Relaxed structures: Na2Li2SrP2

In Na2Li2SrP2, every Na atom was replaced by K, Rb or Ag. Each began in the structure of Na2Li2SrP2, and the atoms and the lattice relaxed within its symmetry.

K2Li2SrP2 (R-3m), relaxed in r2SCAN (VASP):
{"group": "R-3m", "cell": {"a": 4.488, "c": 36.847}, "sites": [["K", "6c", 0, 0, 0.1056], ["Li", "6c", 0, 0, 0.3846], ["P", "6c", 0, 0, 0.2816], ["Sr", "3a", 0, 0, 0]]}

K2Li2SrP2 (R-3m), relaxed in PBEsol (Quantum ESPRESSO):
{"group": "R-3m", "cell": {"a": 4.458, "c": 36.069}, "sites": [["K", "6c", 0, 0, 0.1062], ["Li", "6c", 0, 0, 0.3838], ["P", "6c", 0, 0, 0.2821], ["Sr", "3a", 0, 0, 0]]}

Rb2Li2SrP2 (R-3m), relaxed in PBEsol (Quantum ESPRESSO):
{"group": "R-3m", "cell": {"a": 4.496, "c": 38.677}, "sites": [["Li", "6c", 0, 0, 0.378], ["P", "6c", 0, 0, 0.2869], ["Rb", "6c", 0, 0, 0.1024], ["Sr", "3a", 0, 0, 0]]}

Ag2Li2SrP2 (R-3m), relaxed in r2SCAN (VASP):
{"group": "R-3m", "cell": {"a": 4.356, "c": 23.772}, "sites": [["Ag", "6c", 0, 0, 0.1399], ["Li", "6c", 0, 0, 0.4333], ["P", "6c", 0, 0, 0.251], ["Sr", "3a", 0, 0, 0]]}

Ag2Li2SrP2 (R-3m), relaxed in PBEsol (Quantum ESPRESSO):
{"group": "R-3m", "cell": {"a": 4.318, "c": 23.373}, "sites": [["Ag", "6c", 0, 0, 0.1392], ["Li", "6c", 0, 0, 0.434], ["P", "6c", 0, 0, 0.2509], ["Sr", "3a", 0, 0, 0]]}

Ag2Li2SrP2 (R-3m), relaxed in LDA (GPAW):
{"group": "R-3m", "cell": {"a": 4.274, "c": 23.127}, "sites": [["Ag", "6c", 0, 0, 0.1393], ["Li", "6c", 0, 0, 0.4342], ["P", "6c", 0, 0, 0.2509], ["Sr", "3a", 0, 0, 0]]}

Ag2Li2SrP2 (R-3m), held on the lattice of Na2Li2SrP2, relaxed in r2SCAN (VASP):
{"group": "R-3m", "cell": {"a": 4.444, "c": 25.538}, "sites": [["Ag", "6c", 0, 0, 0.142], ["Li", "6c", 0, 0, 0.4324], ["P", "6c", 0, 0, 0.2491], ["Sr", "3a", 0, 0, 0]]}

Ag2Li2SrP2 (R-3m), held on the lattice of Na2Li2SrP2, relaxed in PBEsol (Quantum ESPRESSO):
{"group": "R-3m", "cell": {"a": 4.424, "c": 25.349}, "sites": [["Ag", "6c", 0, 0, 0.1413], ["Li", "6c", 0, 0, 0.4351], ["P", "6c", 0, 0, 0.2476], ["Sr", "3a", 0, 0, 0]]}
